Relaxed structures from a DFT study of a free-standing 1.19 nm thick (111) film of ZrN (Fm-3m); 9 atomic layers, both faces Zr-terminated

They can include metastable forms, forms that only their symmetry keeps from distorting, and reference structures, such as a clean host or a free molecule. Many lattices were held, and may come from another functional.

A film (4 N and 5 Zr atoms), relaxed in PBEsol:
9
Lattice="3.2402 0 0 1.6201 2.8061 0 0 0 25.6" pbc="T T F"
Zr 1.62 0.935 7.635
N 3.24 1.871 8.868
Zr 0 0 10.157
N 1.62 0.935 11.491
Zr 3.24 1.871 12.8
N 0 0 14.109
Zr 1.62 0.935 15.443
N 3.24 1.871 16.732
Zr 0 0 17.965

A film (4 N and 5 Zr atoms), relaxed in r2SCAN:
9
Lattice="3.2402 0 0 1.6201 2.8061 0 0 0 25.6" pbc="T T F"
Zr 1.62 0.935 7.536
N 3.24 1.871 8.835
Zr 0 0 10.113
N 1.62 0.935 11.466
Zr 3.24 1.871 12.8
N 0 0 14.134
Zr 1.62 0.935 15.487
N 3.24 1.871 16.765
Zr 0 0 18.064

A film (4 N and 5 Zr atoms, net moment 1.9 μB), relaxed in r2SCAN:
9
Lattice="3.2402 0 0 1.6201 2.8061 0 0 0 25.6" pbc="T T F"
Zr 1.62 0.935 7.538
N 3.24 1.871 8.829
Zr 0 0 10.12
N 1.62 0.935 11.465
Zr 3.24 1.871 12.8
N 0 0 14.135
Zr 1.62 0.935 15.48
N 3.24 1.871 16.771
Zr 0 0 18.062
